Relaxed structures: amorphous Hf74Sc18Si8 oxynitride with 17% N

A learned potential made each cell by melting and quenching, and DFT then relaxed it at 0 K.

A cell of the glass, with its volume free (Hf27N11O54Sc7Si3), relaxed in r2SCAN+rVV10:
102
Lattice="10.7854 0 0 0 10.7854 0 0 0 10.7854" pbc="T T T"
O 6.426 5.417 0.021
O 4.183 10.743 0.037
O 4.14 4.38 0.132
Hf 10.44 8.906 0.054
Si 5.761 3.921 0.319
O 9.703 4.561 0.308
O 3.381 7.879 0.498
Hf 6.803 9.426 0.5
Sc 8.256 6.042 0.696
O 8.749 10.236 0.827
O 0.618 2.273 0.927
O 10.783 6.935 0.992
O 8.644 2.282 1.331
Hf 2.496 3.6 1.303
O 6.538 0.68 1.393
O 7.97 7.975 1.542
Hf 1.396 0.437 1.747
O 3.066 1.664 1.654
O 5.944 3.503 1.909
Sc 10.156 3.512 2.03
N 5.444 9.064 1.996
O 0.103 9.516 1.97
Hf 4.595 0.255 2.126
N 1.076 4.7 2.204
Si 0.572 6.265 2.395
O 4.857 6.351 2.399
Hf 3.541 8.059 2.528
O 7.556 5.604 2.632
Hf 7.295 2.018 2.899
Hf 9.111 9.683 2.902
N 2.794 10.036 2.9
O 1.678 7.247 3.118
Hf 6.562 7.474 3.101
O 3.497 3.899 3.153
O 0.487 0.905 3.485
Hf 5.286 4.705 3.528
O 10.102 6.343 3.456
O 9.004 3.22 3.638
O 5.486 1.142 3.681
N 8.43 0.546 3.935
O 4.774 8.132 4.223
O 7.852 8.619 4.15
O 6.581 3.348 4.5
Sc 8.238 4.877 4.625
O 10.441 9.205 4.552
Hf 1.504 10.206 4.672
O 6.528 6.095 4.787
Hf 9.95 1.793 4.948
O 0.621 3.22 4.932
Sc 2.571 3.977 4.979
Hf 0.299 7.25 5.035
O 4.3 5.021 5.394
O 1.377 5.626 5.523
O 3.163 0.127 5.645
Sc 5.517 1.762 5.6
Sc 7.813 9.998 5.601
N 2.172 8.426 5.667
Hf 4.204 9.173 5.742
O 3.732 2.475 5.943
O 9.525 5.964 5.937
O 5.938 10.391 6.067
O 0.686 0.728 6.171
N 9.127 3.198 6.327
Hf 0.057 4.406 6.578
O 8.937 0.644 6.658
Hf 5.55 5.959 6.665
O 5.195 7.862 6.885
O 10.63 7.79 7.07
Hf 2.541 1.363 7.218
O 6.709 2.072 7.239
O 1.829 3.449 7.181
O 7.835 8.683 7.218
Si 8.319 2.138 7.378
O 7.332 5.733 7.437
Hf 8.797 7.022 7.718
Hf 1.777 7.883 7.655
Hf 10.518 0.229 8.053
O 1.709 9.993 8.119
O 1.7 5.903 8.205
Hf 6.117 9.299 8.239
O 4.279 10.403 8.184
O 4.567 5.481 8.448
O 10.258 4.607 8.556
O 3.59 2.318 8.698
Hf 2.949 4.254 8.69
O 0.989 1.622 8.782
O 3.529 7.885 8.783
N 9.129 1.884 8.9
O 9.727 9.682 9.167
Sc 5.083 1.192 9.389
N 6.785 10.688 9.517
O 9.262 6.956 9.708
O 1.058 7.919 9.681
Hf 10.7 2.993 9.823
N 6.177 8.023 9.841
Hf 2.936 9.514 9.844
Hf 0.398 5.937 9.902
Hf 4.722 6.726 10.149
N 6.301 2.669 10.164
N 1.626 4.253 10.222
Hf 7.834 1.389 10.51
O 1.26 10.279 10.739

A cell of the glass, with its volume free (Hf27N11O54Sc7Si3), relaxed in r2SCAN+rVV10:
102
Lattice="10.9125 0 0 0 10.9125 0 0 0 10.9125" pbc="T T T"
Hf 6.497 0.779 0.037
O 10.277 2.801 0.024
N 1.179 8.25 0.067
Hf 5.417 8.462 0.513
Hf 8.524 3.569 0.566
Hf 8.129 6.729 0.566
Si 9.137 0.326 0.905
O 7.108 4.957 0.904
Hf 0.789 3.926 1.045
O 4.823 1.329 1.059
Hf 2.541 6.904 1.106
N 10.794 0.294 1.169
O 8.104 1.578 1.369
O 4.409 5.991 1.532
Hf 10.727 8.886 1.607
O 6.204 10.242 1.59
O 8.761 9.84 1.738
O 9.644 7.176 1.895
N 3.819 8.729 1.902
O 6.717 7.654 1.971
O 9.89 4.37 2.1
Hf 4.248 10.683 2.307
O 1.59 5.233 2.396
O 1.454 2.776 2.604
O 1.159 7.551 2.584
Sc 0.958 0.813 2.893
Sc 10.594 6 3.194
Hf 5.285 6.639 3.239
Hf 7.276 9.527 3.252
O 0.489 9.716 3.354
O 2.864 0.575 3.526
O 3.908 4.678 4.036
O 5.376 10.45 4.009
N 6.704 5.514 4.14
O 8.876 8.408 4.121
Hf 1.981 4.116 4.15
Hf 1.93 8.042 4.39
O 3.859 7.387 4.514
O 6.304 8.134 4.475
N 8.061 10.852 4.545
O 10.906 0.906 4.626
O 7.323 2.851 4.581
O 1.323 6.018 4.773
Hf 5.587 3.993 4.854
Hf 9.918 10.013 4.9
O 4.92 2.06 4.963
O 9.56 5.785 5.021
Sc 7.863 6.942 5.112
O 0.045 3.61 5.242
Hf 8.954 3.788 5.378
O 2.822 9.639 5.423
Hf 3.313 0.864 5.497
Hf 6.711 1.094 5.483
O 2.253 2.585 5.511
Hf 4.786 8.965 5.53
O 0.326 8.397 5.556
O 9.146 1.979 6.345
O 5.018 0.01 6.448
Hf 0.346 1.838 6.379
Sc 0.311 6.454 6.593
O 5.798 4.493 6.772
O 1.811 0.48 6.901
O 2.238 7.474 6.89
O 10.224 10.317 6.878
O 7.454 6.727 7.051
O 8.42 4.331 7.211
O 6.728 2.004 7.342
Hf 1.212 9.387 7.283
N 5.174 8.415 7.415
Si 7.112 5.26 7.553
O 7.798 10.554 7.842
O 0.773 5.207 8.14
N 10.66 7.803 8.089
O 3.429 2.752 8.237
Sc 5.826 10.236 8.19
Hf 3.7 7.446 8.302
Hf 8.522 1.591 8.351
O 10.61 1.953 8.386
Hf 5.397 3.137 8.51
O 3.881 5.453 8.602
O 2.701 9.175 8.82
Hf 9.446 9.452 8.795
O 6.562 4.873 9.02
Hf 2.319 4.336 9.063
N 0.423 10.209 9.194
O 5.275 1.156 9.322
Hf 10.892 6.651 9.775
O 7.459 2.555 9.904
N 8.831 0.236 10.129
Si 1.762 9.624 10.124
O 6.03 9.856 10.125
Hf 0.461 1.139 10.2
Sc 3.586 1.708 10.405
O 4.608 3.598 10.38
O 6.55 7.152 10.352
O 3.943 7.385 10.383
O 9.34 8.105 10.391
O 1.822 2.79 10.461
O 9.386 5.389 10.483
Sc 5.321 5.44 10.634
N 1.591 5.493 10.697
N 2.37 0.115 10.857

A cell of the glass, with its volume free (Hf26N10O52Sc6Si3), relaxed in r2SCAN+rVV10:
97
Lattice="10.725 0 0 0 10.725 0 0 0 10.725" pbc="T T T"
O 4.089 3.669 0.015
O 1.107 1.182 0.146
Hf 2.053 8.059 0.085
O 1.602 6.144 0.215
O 6.478 9.789 0.298
Hf 4.686 0.222 0.458
O 6.235 1.683 0.504
N 8.981 2.232 0.476
N 9.579 5.756 0.733
Hf 8.068 0.311 0.954
Hf 5.579 8.016 1.112
N 9.53 9.762 1.208
Hf 2.196 2.475 1.363
Hf 8.665 4.112 1.432
O 3.662 7.486 1.386
Sc 5.28 3.244 1.614
O 1.828 9.537 1.584
Hf 9.105 7.742 1.718
Sc 0.649 5.478 1.801
N 3.947 1.566 1.858
N 4.732 9.66 2.144
N 7.049 7.271 2.332
O 0.405 7.406 2.362
O 2.304 4.252 2.549
O 10.334 3.821 2.572
Hf 0.158 10.407 2.589
O 7.129 0.147 2.823
O 1.176 1.535 2.776
O 4.79 4.922 2.792
O 7.335 4.526 2.949
Hf 3.012 8.738 3.011
Si 7.54 6.129 3.444
Hf 5.09 0.475 3.501
O 5.715 2.467 3.478
Si 3.322 5.152 3.498
O 9.125 6.438 3.634
O 9.491 9.093 3.661
O 9.617 0.953 3.804
N 2.825 6.743 3.875
O 1.262 9.489 4.087
Hf 0.016 2.632 4.151
Sc 0.084 7.779 4.419
O 3.585 10.159 4.484
Hf 5.742 4.071 4.601
Hf 8.073 10.427 4.582
O 6.844 5.893 4.962
N 3.729 4.473 5.103
O 6.119 0.233 5.219
O 0.999 4.169 5.167
O 9.38 3.571 5.403
O 7.631 8.693 5.494
O 1.276 1.683 5.558
Hf 2.021 10.519 5.816
Hf 3.043 6.588 5.936
O 6.238 2.955 6.148
O 9.952 6.87 6.138
O 1.646 7.975 6.122
O 8.376 0.881 6.31
Hf 2.483 3.276 6.339
O 3.631 1.568 6.388
Hf 7.915 7.032 6.376
O 0.135 9.97 6.576
Sc 8.113 2.991 6.691
Hf 10.477 4.927 6.688
O 4.604 7.467 6.702
Sc 5.436 0.996 6.903
O 1.872 5.387 7.057
O 8.533 4.933 7.472
O 2.855 9.989 7.605
Sc 0.274 8.161 7.738
Hf 9.466 0.15 7.788
O 8.973 8.899 7.953
O 5.719 9.976 8.119
O 0.473 3.691 8.157
O 7.299 7.061 8.223
O 3.171 3.674 8.331
Hf 4.219 8.501 8.347
O 0.458 1.082 8.391
O 8.892 2.331 8.438
O 5.593 2.458 8.661
O 10.592 6.171 8.659
O 2.774 7.103 8.942
Hf 1.706 5.222 9.162
Hf 7.246 8.966 9.173
Si 4.14 2.844 9.34
Hf 1.869 10.696 9.328
O 8.161 0.136 9.486
N 0.789 9.051 9.53
Hf 8.571 5.96 9.552
O 3.547 1.361 9.722
Hf 10.613 2.45 9.787
Hf 7.379 2.574 9.774
O 5.479 7.833 9.787
O 3.478 9.557 10.173
N 7.412 4.443 10.409
O 8.16 7.716 10.543
O 1.172 3.743 10.676

A cell of the glass, with its volume free (Hf28N12O53Sc6Si3), relaxed in r2SCAN+rVV10:
102
Lattice="10.7796 0 0 0 10.7796 0 0 0 10.7796" pbc="T T T"
Hf 9.215 2.987 0.149
O 2.207 3.021 0.217
Hf 6.123 8.456 0.192
O 8.545 4.803 0.537
Hf 9.883 10.465 0.474
O 5.35 4.4 0.607
O 7.417 6.95 0.571
N 0.026 6.69 0.848
O 3.311 0.806 1.104
Hf 2.896 9.555 1.062
Hf 6.728 0.94 1.217
Hf 4.099 6.064 1.161
O 2.582 7.549 1.15
Sc 1.403 1.594 1.26
O 6.92 9.754 1.49
O 0.966 10.351 1.648
O 5.15 2.246 1.662
O 10.589 2.85 1.724
Hf 9.061 6.369 1.746
O 7.792 2.608 1.81
O 4.892 7.907 1.925
Sc 1.239 6.69 2.399
N 9.27 0.024 2.491
Hf 6.258 3.773 2.716
O 2.648 5.116 2.695
O 5.287 5.626 2.948
O 7.821 5.198 3.107
N 3.524 9.851 3.084
Hf 4.107 1.076 3.188
O 2.121 2.008 3.182
O 8.388 7.799 3.163
N 6.286 0.755 3.345
Hf 0.985 3.793 3.318
O 0.562 8.181 3.434
Sc 8.751 1.844 3.507
N 10.512 5.579 3.456
Si 4.507 8.533 3.486
Hf 0.18 10.094 3.532
Hf 7.676 9.809 3.713
O 4.82 3.315 4.054
Hf 6.81 6.764 4.131
N 6.025 8.663 4.236
O 10.228 2.927 4.386
O 7.446 3.188 4.448
O 3.665 7.374 4.377
Hf 3.878 5.106 4.497
Hf 9.133 4.573 4.826
O 9.572 9.381 4.925
O 0.623 0.524 4.993
Hf 10.329 7.373 5.02
O 8.148 0.648 5.12
N 2.118 3.869 5.125
O 4.026 1.153 5.233
Sc 6.184 1.653 5.327
O 5.713 5.581 5.508
O 8.279 6.394 5.488
Sc 2.104 1.733 5.629
O 1.182 8.047 5.925
N 10.773 5.534 6.071
Si 1.562 4.937 6.338
O 3.065 5.833 6.363
Hf 9.865 0.338 6.481
Hf 3.018 8.029 6.577
O 8.716 4.086 6.797
O 7.827 8.757 6.86
O 6.281 2.87 7.042
Hf 6.863 4.873 7.01
O 5.007 8.56 7.178
O 6.075 0.101 7.433
N 0.931 1.497 7.415
Si 6.441 9.229 7.475
O 2.756 9.859 7.49
O 8.733 1.327 7.756
N 10.29 9.757 7.895
N 1.509 4.575 7.981
Hf 10.067 5.116 8.05
O 5.524 5.156 8.438
O 2.716 7.282 8.42
Hf 7.063 1.751 8.524
O 7.973 5.983 8.479
Hf 3.503 5.376 8.621
Hf 9.028 8.309 8.591
Hf 1.226 10.55 8.622
N 10.498 6.949 8.735
Sc 4.325 10.434 8.682
O 3.639 3.348 8.897
Hf 1.5 2.778 8.977
O 6.77 8.994 9.104
O 2.975 0.98 9.325
O 10.406 3.62 9.465
O 7.468 3.383 9.614
O 5.698 1.107 10.057
Hf 1.26 7.17 10.064
Hf 6.828 5.349 10.15
O 1.427 9.22 10.22
O 0.34 1.056 10.266
O 5.135 6.74 10.34
O 2.708 5.585 10.432
O 4.355 9.446 10.433
O 9.102 8.905 10.494
Hf 4.084 2.369 10.627
O 8.41 1.027 10.661

A cell of the glass, with its volume free (Hf27N11O54Sc7Si3), relaxed in r2SCAN+rVV10:
102
Lattice="10.7148 0 0 0 10.7148 0 0 0 10.7148" pbc="T T T"
N 8.589 6.427 0.147
O 3.217 8.284 0.267
Sc 5.044 9.325 0.497
Hf 10.418 5.026 0.624
O 4.529 5.377 0.649
Hf 6.415 6.301 0.57
Hf 9.633 8.157 0.75
O 0.737 9.03 0.655
O 3.331 0.178 0.797
N 3.383 2.92 1.153
O 6.094 3.041 1.174
Hf 1.866 7.365 1.544
O 6.021 0.035 1.565
O 8.832 1.111 1.643
Hf 1.845 1.543 1.554
O 0.171 2.856 1.592
O 5.844 7.899 1.661
O 1.495 5.203 2.004
O 8.494 8.968 2.142
Hf 4.789 1.556 2.155
O 10.401 6.971 2.268
Sc 3.456 4.661 2.377
Si 6.56 3.929 2.497
N 6.872 5.58 2.511
O 9.583 4.62 2.667
O 3.495 6.744 2.726
Hf 7.591 10.569 2.86
O 0.704 0.829 3.102
Hf 9.578 2.336 3.083
O 3.157 1.307 3.248
O 1.663 8.717 3.164
O 7.613 3.008 3.33
O 5.161 3.652 3.411
Hf 5.476 7.128 3.533
Hf 8.771 6.526 3.571
Hf 0.577 4.784 3.794
O 5.832 1.17 3.916
O 4.631 8.917 3.942
O 9.223 0.519 4.213
O 2.47 3.908 4.157
Hf 0.264 9.712 4.172
O 0.079 2.937 4.608
O 7.175 7.22 4.614
Sc 2.981 7.94 4.617
O 7.061 9.784 4.584
N 9.645 8.227 4.699
Sc 1.981 1.874 4.768
O 1.605 6.252 4.777
Hf 6.192 2.823 5.176
N 9.721 5.513 5.186
N 4.356 6.308 5.195
Sc 5.191 10.364 5.326
O 8.175 2.4 5.66
O 7.024 4.619 5.74
O 0.779 0.384 5.753
O 1.355 8.687 5.764
O 3.367 0.807 5.944
Hf 2.923 4.993 5.879
Hf 7.897 8.637 6.026
Hf 0.107 7.047 6.112
Hf 9.665 1.198 6.195
O 4.628 3.792 6.365
O 3.911 9.036 6.408
Hf 8.802 4.161 6.497
O 5.732 1.481 6.649
O 2.177 3.012 6.624
Sc 5.644 5.753 6.709
O 6.303 9.807 7.02
Hf 2.26 10.095 7.032
N 8.794 10.455 7.245
O 10.265 2.856 7.29
N 6.803 7.34 7.299
N 1.448 5.688 7.4
N 9.546 7.878 7.504
Hf 3.899 2.127 7.56
O 7.587 2.895 8.133
O 4.268 6.483 8.104
Hf 5.146 8.444 8.087
Hf 1.168 3.834 8.22
Si 9.729 9.431 8.244
O 8.649 5.132 8.34
Hf 6.76 0.736 8.401
O 0.545 9.926 8.448
O 2.755 0.687 8.527
O 2.762 8.729 8.578
O 3.118 3.668 8.925
Hf 8.132 7.114 8.867
Sc 2.446 6.768 9.041
O 5.258 2.074 9.15
Si 7.782 4.007 9.276
O 5.444 10.106 9.352
O 6.395 4.788 9.648
O 8.312 0.892 9.655
O 8.996 8.971 9.671
O 6.254 7.741 9.831
O 0.215 3.565 9.926
Hf 2.067 9.974 10.133
Hf 4.582 3.619 10.347
N 0.956 6.428 10.49
O 0.792 0.859 10.647
Hf 9.687 1.829 10.644
O 8.594 3.621 10.628

A cell of the glass, with its volume free (Hf27N11O54Sc7Si3), relaxed in r2SCAN+rVV10:
102
Lattice="10.7418 0 0 0 10.7418 0 0 0 10.7418" pbc="T T T"
O 2.617 1.982 0.296
Si 0.098 7.984 0.428
O 3.795 10.187 0.352
O 9.598 3.292 0.535
O 1.534 4.172 0.59
O 4.167 4.496 0.636
N 5.488 1.574 0.738
O 8.1 6.791 0.689
O 7.079 4.075 0.934
O 5.577 6.517 0.903
N 6.064 9.199 0.901
Sc 0.639 2.387 1.051
O 2.735 6.787 1.326
O 10.51 6.459 1.403
Hf 8.9 5.01 1.539
Sc 9.918 10.25 1.539
Hf 7.393 2.106 1.574
Hf 4.106 2.738 1.584
Hf 6.901 7.731 1.987
N 0.465 8.745 2.039
Hf 4.984 10.479 2.122
Hf 1.307 5.333 2.184
Sc 4.397 5.805 2.353
O 8.88 0.976 2.473
O 10.704 3.955 2.68
O 0.683 1.26 2.849
O 8.508 8.99 2.798
O 3.141 10.096 2.902
N 6.354 0.994 3.14
O 8.272 3.392 3.097
O 5.433 3.785 3.185
O 2.906 4.621 3.198
O 3.618 1.834 3.271
N 8.533 6.037 3.295
Hf 2.137 8.424 3.313
O 6.007 6.404 3.404
Hf 9.921 7.512 3.418
O 5.862 9.075 3.503
O 1.046 6.644 3.784
Hf 9.983 2.408 3.896
O 3.741 7.312 3.872
Hf 7.043 4.73 4.142
Hf 7.657 10.464 4.058
Hf 2.131 0.745 4.336
Hf 5.275 1.962 4.691
O 1.5 9.524 4.812
O 1.407 2.847 4.885
O 9.077 0.843 5.018
Hf 5.414 7.656 4.955
Hf 2.712 4.454 5.21
O 9.768 8.099 5.273
O 3.878 0.564 5.396
N 6.684 3.31 5.636
O 7.122 8.947 5.587
O 6.613 0.624 5.675
O 9.608 3.209 5.748
O 6.866 6.219 5.753
O 4.004 3.161 6.046
O 4.166 5.706 6.202
O 1.322 0.873 6.32
Hf 8.312 7.48 6.413
Hf 8.089 1.938 6.547
O 1.301 4.881 6.503
O 4.786 8.503 6.741
Sc 1.146 9.523 6.918
Hf 0.54 2.876 7.018
Hf 5.513 4.159 7.223
Sc 3.241 1.148 7.253
O 1.931 7.586 7.284
Hf 6.247 10 7.261
O 5.188 1.116 7.624
O 9.466 6.518 7.685
Hf 3.837 7.042 7.826
O 10.256 9.585 7.891
O 7.721 0.413 7.987
O 9.732 1.876 8.011
Hf 0.671 6.023 8.125
O 7.535 8.35 8.131
O 2.278 2.647 8.157
O 7.264 3.082 8.182
O 5.619 5.88 8.377
O 2.457 10.394 8.374
N 0.128 4.125 8.72
N 4.871 3.457 9.144
O 5.673 10.191 9.244
Sc 9.4 10.712 9.171
Hf 9.062 3.437 9.343
N 2.565 5.917 9.318
Hf 6.096 1.624 9.382
Hf 8.661 7.312 9.512
O 8.068 5.217 9.594
Hf 2.751 3.845 9.703
N 4.164 7.939 9.722
O 10.626 6.896 9.837
Sc 2.063 10.631 10.246
Hf 5.942 5.085 10.262
O 7.961 1.573 10.352
Si 2.81 7.227 10.444
Si 4.969 9.265 10.364
O 1.629 8.428 10.487
N 9.494 9.004 10.638
O 0.167 0.654 10.726
